Relaxed structures: Pmc21 AlGaN2(010) [wurtzite (10-10)] on C2/m BaBiO3(001)

4 cells of AlGaN2(010) on 2 of BaBiO3(001), with [100] along [010]; the film is strained by +4.3% and −2.4% in the plane and −0.1% along its normal. The learned potential PET-MAD placed the film on the substrate, for up to three pairs of terminations. DFT then relaxed up to 6 Å on each side of the interface, with the rest of the substrate held and the rest of the film rigid, and the same atoms of each slab alone.

The interface (32 Al, 20 Ba, 20 Bi, 32 Ga, 64 N and 60 O atoms), relaxed in r2SCAN+rVV10:
228
Lattice="3.0682 5.3104 0 -9.1913 5.3104 0 0 0 60.48" pbc="T T F"
Bi -5.901 6.879 7.316
O -4.17 5.946 7.869
O -0.716 0.741 7.983
Ba -0.227 3.378 8.376
Ba -2.462 8.425 8.399
O -5.448 8.48 8.559
O -2.85 3.328 8.691
O -6.971 5.787 8.712
O -1.29 5.941 8.651
Bi -5.906 10.453 9.492
Bi -2.916 5.165 9.601
O 1.499 4.32 10.338
O -0.059 1.663 10.629
O -4.651 4.532 10.606
O -3.141 7.017 10.624
Ba 0.21 6.836 10.695
Ba -5.922 6.991 10.903
O -4.804 9.725 11.098
O -1.658 4.422 11.161
Bi 0.149 3.403 12.059
Bi -2.873 8.735 12.112
O -4.151 2.398 13.047
O -7.212 7.708 13.047
Ba -9.049 5.228 13.403
Ba -2.919 5.228 13.403
O -1.187 2.403 13.622
O -5.736 5.138 13.622
O 0.394 5.138 13.622
O -4.248 7.713 13.622
Bi -2.917 1.686 14.627
Bi -5.979 6.996 14.627
O -3.16 3.543 15.633
O -7.709 6.278 15.633
O -1.579 6.278 15.633
O -6.221 8.854 15.633
Ba -5.977 3.453 15.852
Ba 0.153 3.453 15.852
O -1.684 0.973 16.208
O -4.745 6.283 16.208
Bi -9.066 5.238 17.153
Bi -2.936 5.238 17.153
O -7.256 4.192 18.099
O -1.126 4.192 18.099
Ba -2.963 1.712 18.454
Ba -6.025 7.022 18.454
O 0.35 1.622 18.674
O -4.292 4.197 18.674
O 1.837 4.197 18.674
O -2.712 6.933 18.674
Bi -6.023 3.48 19.679
Bi 0.107 3.48 19.679
O -1.624 2.762 20.684
O -6.266 5.337 20.684
O -0.136 5.337 20.684
O -4.685 8.073 20.684
Ba -9.082 5.248 20.904
Ba -2.953 5.248 20.904
O -4.789 2.767 21.26
O 1.34 2.767 21.26
Bi -2.98 1.722 22.205
Bi -6.042 7.032 22.205
O -1.171 0.676 23.151
O -4.232 5.987 23.151
Ba -6.069 3.506 23.506
Ba 0.061 3.506 23.506
O -2.756 3.417 23.726
O -7.398 5.992 23.726
O -1.268 5.992 23.726
O -5.818 8.727 23.726
Bi -9.128 5.274 24.731
Bi -2.999 5.274 24.731
O -0.18 1.821 25.736
O -4.729 4.557 25.736
O 1.401 4.557 25.736
O -3.241 7.132 25.736
Ba -2.997 1.732 25.956
Ba -6.058 7.042 25.956
O -7.895 4.561 26.312
O -1.765 4.561 26.312
Bi -6.114 3.535 27.266
Bi 0.028 3.581 27.378
O -4.041 2.698 27.94
Ba -3.334 5.357 28.193
O -6.105 5.41 28.645
O -4.59 7.971 28.621
O 0.314 5.327 28.746
O -7.487 8.029 28.713
Ba -9.03 5.351 28.759
O -1.22 2.402 29.173
Bi -3.191 1.869 29.7
Bi -5.992 7.142 29.936
O -2.175 6.761 29.968
O -3.573 3.801 30.355
Ba -6.137 3.754 31.046
Ba 0.501 3.628 31.148
O -4.61 6.207 31.147
O -5.844 8.854 31.229
O -7.372 6.272 31.267
Bi -2.772 5.414 31.557
O -0.005 6.289 31.647
Ga -7.245 6.394 33.248
Ga -5.749 9.007 33.252
Ga -0.816 6.428 33.401
N -2.602 7.252 33.359
N 0.348 2.085 33.452
N -4.153 4.616 33.483
N 1.862 4.67 33.47
Ga -2.55 3.729 33.868
N -7.237 4.593 34.092
Al -0.903 0.998 34.219
Al -5.543 3.616 34.236
Al -4.03 6.345 34.229
N -5.722 7.269 34.176
Al 0.626 3.659 34.349
N -1.022 4.7 34.337
N -2.561 1.978 34.431
N -0.306 0.651 36.025
N -4.932 3.299 36.024
Al -7.846 4.984 35.966
N -3.397 5.981 36.019
Al -6.314 7.638 35.996
N 1.225 3.3 36.09
Al -1.701 5.057 36.115
Al -3.258 2.339 36.153
N -1.913 3.375 36.948
N -6.52 5.983 36.896
N -4.986 8.653 36.898
Ga -0.17 2.325 36.967
Ga -4.788 5.003 36.957
Ga 1.394 4.995 36.968
N -0.36 6.003 36.98
Ga -3.267 7.662 36.971
N 0.379 2.026 38.806
Ga -2.482 3.675 38.78
N -4.217 4.681 38.806
N 1.913 4.681 38.806
Ga -7.078 6.331 38.78
Ga -0.948 6.331 38.78
N -2.683 7.336 38.806
Ga -5.544 8.986 38.78
Al -0.952 1.023 39.69
N -2.631 1.986 39.732
Al -5.547 3.678 39.69
Al 0.582 3.678 39.69
N -7.226 4.641 39.732
N -1.097 4.641 39.732
Al -4.013 6.333 39.69
N -5.692 7.296 39.732
N -0.332 0.658 41.439
N -4.927 3.314 41.439
N 1.202 3.314 41.439
N -3.393 5.969 41.439
Al -3.248 2.35 41.482
Al -7.844 5.005 41.482
Al -1.714 5.005 41.482
Al -6.31 7.661 41.482
Ga -0.183 2.348 42.392
N -1.918 3.354 42.366
Ga -4.779 5.003 42.392
Ga 1.351 5.003 42.392
N -6.513 6.009 42.366
N -0.384 6.009 42.366
Ga -3.245 7.658 42.392
N -4.979 8.664 42.366
N 0.379 2.026 44.235
Ga -2.482 3.675 44.209
N -4.217 4.681 44.235
N 1.913 4.681 44.235
Ga -7.078 6.331 44.209
Ga -0.948 6.331 44.209
N -2.683 7.336 44.235
Ga -5.544 8.986 44.209
Al -0.952 1.023 45.119
Al -5.547 3.678 45.119
Al 0.582 3.678 45.119
Al -4.013 6.333 45.119
N -2.631 1.986 45.161
N -7.226 4.641 45.161
N -1.097 4.641 45.161
N -5.692 7.296 45.161
N -0.332 0.658 46.868
Al -3.248 2.35 46.912
N -4.927 3.314 46.868
N 1.202 3.314 46.868
Al -7.844 5.005 46.912
Al -1.714 5.005 46.912
N -3.393 5.969 46.868
Al -6.31 7.661 46.912
Ga -0.183 2.348 47.821
N -1.918 3.354 47.796
Ga -4.779 5.003 47.821
Ga 1.351 5.003 47.821
N -6.513 6.009 47.796
N -0.384 6.009 47.796
Ga -3.245 7.658 47.821
N -4.979 8.664 47.796
Ga -2.465 3.667 49.647
Ga -7.061 6.323 49.647
Ga -0.931 6.323 49.647
Ga -5.527 8.978 49.647
N 0.386 2.017 49.664
N -4.21 4.673 49.664
N 1.92 4.673 49.664
N -2.676 7.328 49.664
Al -0.963 1.027 50.499
Al -5.559 3.682 50.499
Al 0.571 3.682 50.499
Al -4.024 6.337 50.499
N -2.625 1.989 50.584
N -7.22 4.644 50.584
N -1.091 4.644 50.584
N -5.686 7.299 50.584
N -0.315 0.653 52.317
N -4.91 3.308 52.317
N 1.219 3.308 52.317
N -3.376 5.963 52.317
Al -3.231 2.339 52.415
Al -7.827 4.994 52.415
Al -1.697 4.994 52.415
Al -6.293 7.65 52.415
Ga -0.35 2.443 52.96
Ga -4.946 5.098 52.96
Ga 1.184 5.098 52.96
Ga -3.412 7.753 52.96
N -1.906 3.344 53.171
N -6.502 5.999 53.171
N -0.372 5.999 53.171
N -4.967 8.654 53.171

The strained slab of Pmc21 AlGaN2(010) [wurtzite (10-10)] alone (32 Al, 32 Ga and 64 N atoms), relaxed in r2SCAN+rVV10:
128
Lattice="3.0682 5.3104 0 -9.1913 5.3104 0 0 0 33.6" pbc="T T F"
N 0.401 2.019 6.926
N -4.195 4.675 6.926
N 1.935 4.675 6.926
N -2.661 7.33 6.926
Ga -2.638 3.775 7.129
Ga -7.234 6.43 7.129
Ga -1.104 6.43 7.129
Ga -5.7 9.085 7.129
Al -0.928 1.016 7.678
Al -5.524 3.671 7.678
Al 0.606 3.671 7.678
Al -3.989 6.327 7.678
N -2.61 1.988 7.78
N -7.205 4.643 7.78
N -1.076 4.643 7.78
N -5.671 7.298 7.78
N -0.331 0.671 9.519
N -4.926 3.327 9.519
N 1.204 3.326 9.519
N -3.392 5.982 9.519
Al -3.261 2.364 9.594
Al -7.857 5.019 9.594
Al -1.727 5.019 9.594
Al -6.323 7.674 9.594
N -1.918 3.359 10.438
N -6.514 6.014 10.439
N -0.384 6.014 10.439
N -4.98 8.669 10.438
Ga -0.174 2.352 10.452
Ga -4.77 5.007 10.452
Ga 1.36 5.007 10.452
Ga -3.236 7.662 10.452
N 0.376 2.036 12.306
Ga -2.485 3.686 12.28
N -4.22 4.692 12.306
N 1.91 4.692 12.306
Ga -7.081 6.341 12.28
Ga -0.951 6.341 12.28
N -2.686 7.347 12.306
Ga -5.547 8.997 12.28
Al -0.955 1.033 13.19
N -2.634 1.996 13.232
Al -5.551 3.689 13.19
Al 0.579 3.689 13.19
N -7.23 4.652 13.232
N -1.1 4.652 13.232
Al -4.016 6.344 13.19
N -5.695 7.307 13.232
N -0.335 0.669 14.939
N -4.931 3.324 14.939
N 1.199 3.324 14.939
N -3.396 5.98 14.939
Al -3.252 2.361 14.982
Al -7.847 5.016 14.982
Al -1.717 5.016 14.982
Al -6.313 7.671 14.982
Ga -0.186 2.358 15.892
N -1.921 3.364 15.867
Ga -4.782 5.014 15.892
Ga 1.348 5.014 15.892
N -6.516 6.02 15.867
N -0.387 6.02 15.867
Ga -3.248 7.669 15.892
N -4.982 8.675 15.867
N 0.376 2.036 17.735
Ga -2.485 3.686 17.709
N -4.22 4.692 17.735
N 1.91 4.692 17.735
Ga -7.081 6.341 17.709
Ga -0.951 6.341 17.709
N -2.686 7.347 17.735
Ga -5.547 8.997 17.709
Al -0.955 1.033 18.619
Al -5.551 3.689 18.619
Al 0.579 3.689 18.619
Al -4.016 6.344 18.619
N -2.634 1.996 18.662
N -7.23 4.652 18.662
N -1.1 4.652 18.662
N -5.695 7.307 18.662
N -0.335 0.669 20.368
Al -3.252 2.361 20.412
N -4.931 3.324 20.368
N 1.199 3.324 20.368
Al -7.847 5.016 20.412
Al -1.717 5.016 20.412
N -3.396 5.98 20.368
Al -6.313 7.671 20.412
Ga -0.186 2.358 21.322
N -1.921 3.364 21.296
Ga -4.782 5.014 21.322
Ga 1.348 5.014 21.322
N -6.516 6.02 21.296
N -0.387 6.02 21.296
Ga -3.248 7.669 21.322
N -4.982 8.675 21.296
Ga -2.468 3.678 23.147
Ga -7.064 6.333 23.147
Ga -0.934 6.333 23.147
Ga -5.53 8.989 23.147
N 0.383 2.028 23.164
N -4.213 4.683 23.164
N 1.917 4.683 23.164
N -2.679 7.339 23.164
Al -0.966 1.037 23.999
Al -5.562 3.693 23.999
Al 0.568 3.692 23.999
Al -4.027 6.348 23.999
N -2.628 2 24.084
N -7.223 4.655 24.084
N -1.094 4.655 24.084
N -5.689 7.31 24.084
N -0.318 0.664 25.817
N -4.914 3.319 25.817
N 1.216 3.319 25.817
N -3.38 5.974 25.817
Al -3.234 2.35 25.915
Al -7.83 5.005 25.915
Al -1.7 5.005 25.915
Al -6.296 7.66 25.915
Ga -0.353 2.453 26.46
Ga -4.949 5.109 26.46
Ga 1.181 5.109 26.46
Ga -3.415 7.764 26.46
N -1.909 3.354 26.671
N -6.505 6.01 26.671
N -0.375 6.01 26.671
N -4.97 8.665 26.671
